Relaxed surfaces of Pb5Ta4O15 (P-3c1)

Miller indices refer to the conventional cell with roughly a = 5.7 Å, c = 23.5 Å. A slab's termination, or an adsorbate's site, needn't be the most stable one. Unless it was free, the lattice is the bulk crystal's, which may come from another functional.

A (01-11) slab (150 O, 50 Pb and 40 Ta atoms), relaxed in r2SCAN:
240
Lattice="5.6973 0 0 -2.8487 23.6128 0 0 0 38.9379" pbc="T T F"
O 3.284 19.996 6.992
O 2.791 3.926 7.056
Pb 3.179 0.641 7.526
O 1.346 22.249 7.548
Pb -0.469 15.386 7.603
O 2.858 15.777 7.713
Ta 2.947 21.444 8.003
O 4.372 6.28 8.173
O 2.831 10.701 8.174
Pb -0.663 11.52 8.175
Ta 2.827 5.197 8.276
O 1.297 6.294 8.308
O -1.307 22.589 8.28
Pb 2.623 17.982 8.428
O 4.029 13.465 8.489
O 0.262 17.77 8.606
O 1.013 13.683 8.697
O 4.9 1.223 8.767
Ta 2.552 14.546 9.182
Ta -0.082 7.352 9.286
Pb -0.188 3.199 9.508
O 4.184 8.584 9.603
O 1.271 8.702 9.58
O 2.676 20.705 9.736
Pb -0.003 20.992 9.702
O 2.943 4.298 9.928
Ta 2.741 10.062 9.859
O -1.094 15.738 9.86
O 1.65 16.049 10.143
O 4.341 11.168 10.409
Ta -0.002 17.257 10.416
Pb 5.447 0.144 10.7
O 1.515 11.217 10.752
O -1.48 18.465 10.815
O 0.283 22.918 10.84
O 1.426 2.141 10.856
O -0.078 6.539 10.915
Pb -0.455 13.517 10.99
O 2.94 13.895 11.032
O 1.405 18.607 11.065
O 4.353 2.248 11.275
Pb 2.811 6.69 11.406
Ta 2.715 3.176 11.693
Ta 2.853 19.773 11.684
Pb -0.069 9.795 11.84
O -1.243 20.948 11.982
O 2.854 9.215 12.12
O 1.361 4.633 12.253
Pb 2.781 16.023 12.316
O 1.589 21.039 12.317
O 4.14 4.728 12.388
O 0.014 16.577 12.375
Pb 2.427 12.322 12.719
Ta -0.011 22.463 12.682
Ta -0.055 5.796 12.967
O 0.008 11.723 13.199
O -1.419 23.54 13.245
O 1.428 7.159 13.296
O 1.396 23.589 13.348
O 4.26 7.214 13.369
O 3.061 18.976 13.407
O 2.766 2.582 13.503
O 1.43 14.418 13.475
O -1.438 14.426 13.578
Pb -0.015 18.861 13.559
Pb 5.282 2.016 13.703
Ta 2.831 8.603 13.945
Ta -0.018 15.479 14.121
Pb 2.789 21.994 14.505
O 1.33 9.663 14.552
O 4.217 9.748 14.595
O 0.016 21.531 14.565
O 0.017 5.181 14.735
O 1.532 16.982 14.661
Pb 2.817 4.682 14.834
O -1.293 17.026 14.786
Ta -0.032 11.224 15.025
Pb 2.456 1.056 15.437
Ta 2.863 18.156 15.376
O 1.448 12.241 15.595
O 0.125 0.462 15.722
O -1.405 12.291 15.737
O 2.717 7.669 15.811
Pb 2.833 14.147 15.813
O 1.495 19.514 15.785
O 4.292 3.133 15.878
Pb 0.111 7.812 15.918
O -1.354 19.518 15.887
O 1.435 3.132 16.032
O 0.109 14.96 15.962
Ta -0.01 20.839 16.409
Ta -0.025 4.18 16.651
O -0.018 10.209 16.938
Pb 2.858 10.712 16.892
O 1.555 22.001 16.956
O -1.315 22.076 17.049
O 4.199 5.642 17.079
O 1.323 5.689 17.165
Pb -0.012 17.014 17.212
O 2.858 17.507 17.166
Ta 2.793 23.532 17.553
Ta 2.856 6.895 17.655
Pb 0.012 13.561 17.915
O 4.218 0.973 18.089
O 2.741 12.795 18.082
O 1.403 0.979 18.186
O 1.339 8.209 18.242
O 4.203 8.216 18.207
O 0.174 20.038 18.281
Pb 2.724 20.066 18.335
O -0.099 3.606 18.425
O -1.416 15.457 18.356
Pb 2.851 2.861 18.466
O 1.381 15.467 18.491
Ta 0 9.588 18.807
Ta 2.853 16.479 19.053
O 4.167 10.727 19.337
Pb -0.103 22.949 19.32
O 1.36 10.767 19.421
O 2.885 22.517 19.388
O 2.812 6.25 19.55
O -1.36 18.001 19.517
Pb 0.103 5.819 19.618
O 1.53 18.041 19.601
Ta 2.844 12.289 19.885
Ta 0 19.18 20.13
O -1.381 13.301 20.446
O 2.947 1.549 20.513
Pb -0.002 2.294 20.472
Pb 2.973 8.702 20.603
O 1.416 13.31 20.582
O -0.174 8.73 20.657
O -1.339 20.558 20.696
O 1.495 20.552 20.73
O 1.445 4.176 20.752
O 4.328 4.182 20.849
O 2.956 15.972 20.856
Pb -0.012 15.207 21.023
Ta 2.841 21.873 21.282
Ta 2.904 5.236 21.385
Pb 0.012 11.753 21.726
O 2.84 11.261 21.771
O -1.323 23.079 21.773
O 1.315 6.692 21.889
O 1.498 23.126 21.859
O 4.143 6.767 21.982
Pb 2.84 18.055 22.046
O 0.018 18.559 22
Ta 2.873 0.975 22.287
Ta 0.01 7.929 22.529
O 1.414 2.023 22.905
O -0.109 13.808 22.976
Pb -0.111 20.956 23.02
O 4.254 2.022 23.059
O 1.354 9.25 23.051
Pb 2.864 14.621 23.125
O 2.98 21.099 23.127
O 2.723 4.693 23.216
O 4.202 9.254 23.153
O 1.405 16.477 23.201
O -1.448 16.527 23.343
Pb 0.392 4.099 23.501
Ta 2.834 10.612 23.562
Ta 0.032 17.544 23.913
Pb 0.032 0.473 24.104
O 1.293 11.742 24.152
O -0.017 23.586 24.203
O 4.165 11.785 24.277
O 1.48 19.019 24.343
Pb 2.908 6.774 24.432
O -0.016 7.237 24.373
O -1.33 19.104 24.386
Ta 0.018 13.289 24.817
Ta 2.866 20.165 24.993
Pb 3.264 3.139 25.235
O 0.082 2.573 25.435
Pb 0.015 9.907 25.379
O 1.438 14.342 25.36
O 2.636 9.792 25.531
O -1.43 14.35 25.463
O 4.302 5.179 25.59
O -1.428 21.609 25.642
O 1.437 21.553 25.569
O 1.419 5.228 25.693
O -0.008 17.044 25.739
Ta 0.055 22.972 25.971
Pb 3.27 16.446 26.219
Ta 0.011 6.305 26.256
O 4.406 0.427 26.55
O 4.108 7.729 26.621
O -0.014 12.19 26.563
Pb 2.916 12.744 26.622
O 1.487 0.522 26.685
O 2.843 19.553 26.818
O 1.243 7.819 26.956
Pb 0.069 18.973 27.098
Ta 0.134 1.979 27.245
Ta 2.845 8.995 27.254
Pb 2.886 22.077 27.532
O 4.193 2.907 27.663
O 4.293 10.16 27.873
O 2.757 14.873 27.906
Pb 0.455 15.251 27.948
O 0.078 22.228 28.023
O 1.423 3.014 28.082
O -0.283 5.85 28.098
O 1.48 10.303 28.123
Pb 3.099 5.011 28.238
O -1.515 17.551 28.185
Ta 0.002 11.511 28.522
O 1.357 17.6 28.529
O 4.047 12.719 28.794
O -0.094 0.857 29.01
O 1.094 13.03 29.078
Ta 2.957 18.705 29.079
Pb 0.003 7.776 29.236
O 3.022 8.062 29.202
O 1.514 20.184 29.335
Pb 3.037 1.956 29.43
O -1.271 20.066 29.358
Ta 0.082 21.415 29.652
Ta 3.145 14.222 29.756
O 3.646 3.932 30.171
O -1.013 15.084 30.241
O -0.262 10.997 30.331
O 1.668 15.303 30.449
Pb 3.074 10.785 30.51
O -1.297 22.474 30.63
O 1.307 6.179 30.658
Ta -2.827 23.571 30.662
Pb 0.663 17.248 30.763
O 2.866 18.067 30.763
O 1.326 22.487 30.765
Ta 2.75 7.324 30.935
O 2.839 12.991 31.225
Pb 0.469 13.382 31.335
Pb -0.33 4.514 31.412
O 4.352 6.518 31.39
O 0.058 1.229 31.882
O 2.414 8.772 31.946

A (01-12) slab (90 O, 30 Pb and 24 Ta atoms), relaxed in r2SCAN with the first 52 atoms held:
144
Lattice="5.6973 0 0 0 25.1117 0 0 0 28.5113" pbc="T T F"
Pb 2.849 7.247 11.987
O 5.567 7.247 11.987
Pb 0 19.803 11.987
O 2.979 19.803 11.987
Pb 0 10.348 12.451
Pb 2.849 22.904 12.451
O 2.967 9.939 12.609
O 5.579 22.495 12.609
O 1.499 2.731 12.867
O 1.35 15.286 12.867
Pb 0 0.801 12.954
Pb 2.849 13.356 12.954
O 4.36 2.841 13.125
O 4.186 15.397 13.125
O 3.011 0.118 13.237
O 5.535 12.674 13.237
Ta 2.849 3.947 13.397
Ta 0 16.503 13.397
O 1.378 5.476 13.518
O 1.471 18.032 13.518
O 4.201 5.557 13.707
O 4.345 18.113 13.707
Ta 0 6.806 13.964
Ta 2.849 19.362 13.964
O 1.49 8.172 14.152
O 1.359 20.728 14.152
O 4.338 8.261 14.36
O 4.208 20.817 14.36
Ta 2.849 9.627 14.547
Ta 0 22.183 14.547
O 1.352 10.877 14.804
O 1.497 23.433 14.804
O 4.227 10.957 14.993
O 4.319 23.513 14.993
Ta 0 12.486 15.114
Ta 2.849 25.042 15.114
O 2.687 3.759 15.274
O 0.162 16.315 15.274
O 1.337 1.037 15.387
O 1.512 13.593 15.387
O 4.198 1.147 15.645
Pb 0 3.077 15.558
O 4.348 13.703 15.645
Pb 2.849 15.633 15.558
O 0.119 6.495 15.902
O 2.73 19.051 15.902
Pb 2.849 6.086 16.061
Pb 0 18.641 16.061
Pb 0 9.186 16.524
O 2.718 9.186 16.524
O 0.131 21.742 16.524
Pb 2.849 21.742 16.524
Pb 0.226 5.477 7.56
O 2.58 5.665 7.649
O 3.611 13.733 7.81
O 4.769 0.941 7.966
O 0.336 7.812 8.103
Pb 2.692 7.996 8.104
Pb 4.81 11.928 8.086
Pb 0.31 20.852 8.072
O 2.576 20.94 8.226
Pb 3.485 24.275 8.264
O 2.717 10.73 8.633
O 0.949 13.638 8.724
O 0.158 23.064 8.651
O 1.785 1.007 8.787
O 1.346 16.402 8.756
Ta 0.225 1.994 8.943
O 4.255 3.512 8.906
Ta 2.45 14.733 8.853
O 1.255 3.771 8.984
O 4.203 16.159 9.092
Ta 2.979 4.79 9.35
O 4.2 18.824 9.441
Ta 5.539 17.372 9.506
O 4.527 6.129 9.555
O 1.194 19.036 9.7
Ta 2.882 20.228 9.916
O 1.692 6.512 9.968
Ta 0.021 7.719 10.026
O 4.095 8.82 10.199
O 4.454 21.375 10.304
O 1.288 9.144 10.442
Ta 2.808 10.561 10.455
Ta 0.069 23.03 10.535
O 4.432 11.635 10.556
O 1.505 21.612 10.603
O 4.127 24.157 10.557
O 5.575 1.785 10.737
O 2.758 14.441 10.661
Pb 0.049 13.64 10.939
Pb 2.834 1.116 11.006
O 1.271 24.359 11.147
O 1.588 11.834 11.163
O 2.965 4.522 11.322
O 5.614 17.083 11.343
Pb 0.004 4.201 11.585
Pb 2.831 16.725 11.595
Pb 2.867 12.264 16.916
Pb 5.694 24.788 16.926
O 0.083 11.906 17.168
O 2.732 24.467 17.19
O 4.109 17.155 17.348
O 4.426 4.631 17.364
Pb 2.863 2.762 17.505
Pb 5.648 15.349 17.572
O 0.123 2.093 17.774
O 4.193 7.378 17.908
O 2.94 14.549 17.85
O 1.57 4.832 17.954
Ta 5.629 5.96 17.976
O 1.265 17.355 17.955
Ta 2.889 18.429 18.057
O 4.41 19.845 18.069
O 1.244 7.615 18.207
O 1.602 20.169 18.312
Ta 5.676 21.271 18.485
O 4.005 22.477 18.543
Ta 2.816 8.761 18.595
O 4.503 9.953 18.812
Ta 0.159 11.618 19.006
O 1.171 22.861 18.957
O 1.497 10.165 19.07
Ta 2.718 24.2 19.161
O 1.495 12.831 19.419
O 4.442 0.107 19.527
O 1.442 0.366 19.606
Ta 5.472 1.884 19.568
O 3.912 2.871 19.725
Ta 3.247 14.257 19.658
O 4.352 12.588 19.755
O 4.749 15.351 19.787
O 5.54 5.926 19.86
O 2.981 18.26 19.878
Pb 2.213 4.715 20.247
O 3.121 8.049 20.285
Pb 5.387 8.137 20.439
Pb 0.887 17.062 20.425
Pb 3.006 20.994 20.407
O 5.361 21.177 20.409
O 0.928 2.937 20.546
O 2.086 15.257 20.701
O 3.117 23.324 20.862
Pb 5.471 23.512 20.951

A (11-22) slab (120 O, 40 Pb and 32 Ta atoms), relaxed in r2SCAN with the first 86 atoms held:
192
Lattice="9.868 0 0 0 23.784 0 0 0 28.2876" pbc="T T F"
O 5.852 5.399 11.842
O 3.282 10.36 11.841
O 0.712 5.393 11.867
Ta 4.934 11.283 11.901
Ta 0 23.175 11.901
O 0.712 17.263 11.957
O 5.852 17.257 11.983
Pb 6.579 0.284 12.122
Pb 1.645 12.176 12.122
O 6.564 12.63 12.112
O 1.63 0.681 12.342
O 4.248 19.497 12.371
O 8.902 19.494 12.383
Ta 3.289 1.727 12.478
O 4.248 7.564 12.54
O 8.902 7.567 12.528
Ta 8.223 13.619 12.478
O 4.934 2.907 12.634
Pb 0 2.875 12.761
Pb 4.934 14.767 12.761
O 0 14.736 12.888
Ta 6.579 4.023 13.044
O 0.686 10.079 12.981
O 5.9 10.076 12.993
Ta 1.645 15.915 13.044
O 5.9 21.932 13.139
O 3.304 16.961 13.18
O 0.686 21.929 13.151
O 8.238 5.012 13.41
Pb 3.289 5.467 13.4
Pb 8.223 17.359 13.4
O 8.95 0.386 13.539
O 4.222 0.38 13.565
Ta 0 6.36 13.621
Ta 4.934 18.252 13.621
O 1.652 7.282 13.681
O 4.222 12.25 13.654
O 8.95 12.243 13.68
Pb 6.579 7.961 14.016
O 6.586 19.096 13.996
Pb 1.645 19.853 14.016
O 2.58 14.442 14.08
O 7.288 14.442 14.08
O 2.58 2.518 14.207
O 7.288 2.518 14.207
Pb 3.289 9 14.272
Pb 8.223 20.892 14.272
O 3.282 21.648 14.292
O 0.918 4.717 14.608
O 5.646 4.711 14.633
O 8.216 9.678 14.606
Ta 0 10.601 14.667
O 0.918 16.574 14.748
O 5.646 16.58 14.723
Ta 4.934 22.493 14.667
Pb 6.579 11.493 14.887
O 1.63 11.948 14.877
Pb 1.645 23.385 14.887
O 6.564 -0.001 15.108
O 3.968 18.812 15.149
O 9.182 18.815 15.137
Ta 8.223 1.045 15.243
Ta 3.289 12.937 15.243
O 3.968 6.884 15.294
O 9.182 6.881 15.306
O 0 2.224 15.4
Pb 4.934 2.193 15.527
Pb 0 14.085 15.527
O 5.62 9.397 15.747
O 4.934 14.054 15.653
Ta 1.645 3.341 15.81
O 0.966 9.394 15.759
Ta 6.579 15.233 15.81
O 8.238 16.279 15.946
O 0.966 21.25 15.904
O 5.62 21.247 15.917
O 3.304 4.33 16.176
Pb 8.223 4.784 16.166
Pb 3.289 16.676 16.166
O 4.016 23.488 16.305
O 9.156 23.481 16.33
Ta 4.934 5.677 16.386
O 6.586 6.6 16.447
O 4.016 11.561 16.445
O 9.156 11.567 16.42
Ta 0 17.569 16.386
O 1.519 10.952 7.457
O 7.498 22.49 7.937
O 4.413 23.292 8.072
O 9.177 1.806 8.177
O 8.773 11.985 8.227
O 4.516 13.248 8.358
Pb 9.561 21.659 8.396
Pb 5.511 9.203 8.679
Ta 0.687 11.79 8.73
Ta 6.125 23.411 8.721
Pb 1.363 1.595 8.927
O 2.496 3.585 8.862
O 7.535 4.073 9.057
O 1.748 13.451 9.106
O 0.733 6.011 9.226
O 6.587 1.373 9.303
Pb 7.011 12.809 9.377
O 5.682 18.003 9.359
Ta 3.589 14.032 9.637
Ta 8.256 2.456 9.658
O 8.656 20.111 9.668
O 3.896 8.252 9.819
Pb 4.593 3.223 9.921
O 6.394 7.539 10.041
O 4.935 15.427 9.985
Pb 3.314 22.674 10.135
O 0.154 3.375 10.184
Ta 1.604 4.733 10.175
Pb 8.362 5.821 10.228
O 0.81 10.597 10.22
O 5.77 10.831 10.217
Pb 0.151 15.153 10.228
O 8.329 17.394 10.204
O 1.378 19.283 10.197
O 0.769 22.649 10.221
Ta 6.447 16.715 10.328
O 5.792 22.532 10.325
O 3.448 5.639 10.45
Pb 3.265 18.105 10.743
Ta 9.528 18.855 10.739
O 3.916 0.991 10.754
Pb 1.921 8.656 10.842
O 9.018 1.027 10.94
Ta 4.834 6.863 10.91
O 9.215 12.98 10.916
O 3.998 12.899 11.041
O 7.496 15.029 11.199
O 2.286 15.131 11.23
Pb 6.574 20.572 11.323
O 2.556 3.275 11.549
O 7.513 3.173 11.567
O 8.21 22.266 11.741
Pb 8.617 9.718 11.774
Pb 1.251 7.242 16.514
O 1.658 18.478 16.546
O 7.312 13.685 16.739
O 2.355 13.787 16.721
Pb 3.294 20.172 16.965
O 7.582 1.829 17.057
O 2.372 1.932 17.089
O 5.87 4.061 17.246
O 0.85 15.934 17.348
O 0.653 3.981 17.371
Pb 7.947 8.304 17.446
Ta 5.034 10.097 17.377
O 5.952 15.969 17.534
Ta 0.34 21.889 17.549
Pb 6.603 22.639 17.545
O 6.42 11.321 17.837
Ta 3.421 0.245 17.96
O 4.076 18.212 17.963
Pb 9.717 1.808 18.06
O 4.098 6.129 18.071
O 9.058 6.363 18.067
Pb 1.506 11.139 18.06
Ta 8.264 12.227 18.113
O 9.714 13.585 18.103
O 9.099 18.095 18.067
O 8.49 21.461 18.091
O 1.539 23.35 18.083
O 3.474 9.422 18.246
Pb 6.554 18.07 18.153
O 4.933 1.533 18.303
Pb 5.275 13.737 18.366
O 5.972 8.708 18.469
Ta 1.612 14.504 18.629
O 1.212 20.633 18.62
Ta 6.279 2.928 18.65
Pb 2.857 4.151 18.911
O 4.186 22.741 18.929
O 3.281 15.587 18.985
O 9.135 10.949 19.062
O 8.121 3.51 19.182
O 2.333 12.887 19.23
O 7.372 13.375 19.426
Pb 8.505 15.365 19.361
Ta 9.181 5.17 19.558
Pb 4.357 7.757 19.609
Ta 3.743 17.334 19.566
O 5.352 3.712 19.93
Pb 0.307 19.086 19.891
O 1.095 4.975 20.06
O 0.691 15.155 20.11
O 5.455 17.452 20.215
O 2.37 18.255 20.351
O 8.349 6.008 20.831
